Relaxed crystal structures

Cs2Se5 (P212121), relaxed in r2SCAN+rVV10:
{"group": "P2_12_12_1", "cell": {"a": 7.037, "b": 7.422, "c": 18.608}, "sites": [["Cs", "4a", 0.0832, 0.252, 0.1591], ["Cs", "4a", 0.1132, 0.4178, 0.5135], ["Se", "4a", 0.0416, 0.6232, 0.7994], ["Se", "4a", 0.0661, 0.7553, 0.1605], ["Se", "4a", 0.0727, 0.3695, 0.8764], ["Se", "4a", 0.0981, 0.9229, 0.5183], ["Se", "4a", 0.2519, 0.8463, 0.8473]]}

CsRbSe5 (P212121), relaxed in r2SCAN+rVV10:
{"group": "P2_12_12_1", "cell": {"a": 6.963, "b": 7.286, "c": 18.019}, "sites": [["Rb", "4a", 0.0914, 0.2465, 0.1562], ["Cs", "4a", 0.108, 0.4118, 0.5137], ["Se", "4a", 0.0429, 0.6223, 0.7948], ["Se", "4a", 0.0751, 0.7519, 0.1685], ["Se", "4a", 0.0796, 0.3633, 0.8737], ["Se", "4a", 0.0942, 0.9164, 0.5172], ["Se", "4a", 0.2573, 0.8515, 0.8422]]}

Cu3SbSe3 (P212121), relaxed in r2SCAN+rVV10:
{"group": "P2_12_12_1", "cell": {"a": 6.667, "b": 8.137, "c": 10.805}, "sites": [["Cu", "4a", 0.0117, 0.0876, 0.0288], ["Cu", "4a", 0.0371, 0.6581, 0.0959], ["Cu", "4a", 0.1308, 0.8735, 0.4231], ["Sb", "4a", 0.1104, 0.7265, 0.7608], ["Se", "4a", 0.1164, 0.3361, 0.923], ["Se", "4a", 0.1071, 0.3369, 0.5551], ["Se", "4a", 0.1334, 0.0342, 0.2377]]}

Cs2S5 (P212121), relaxed in r2SCAN+rVV10:
{"group": "P2_12_12_1", "cell": {"a": 6.741, "b": 7.165, "c": 18.106}, "sites": [["Cs", "4a", 0.075, 0.2375, 0.1611], ["Cs", "4a", 0.1058, 0.0762, 0.5184], ["S", "4a", 0.0473, 0.7315, 0.1556], ["S", "4a", 0.0664, 0.8968, 0.8094], ["S", "4a", 0.0705, 0.1236, 0.8817], ["S", "4a", 0.0893, 0.5738, 0.5243], ["S", "4a", 0.2564, 0.6892, 0.8493]]}
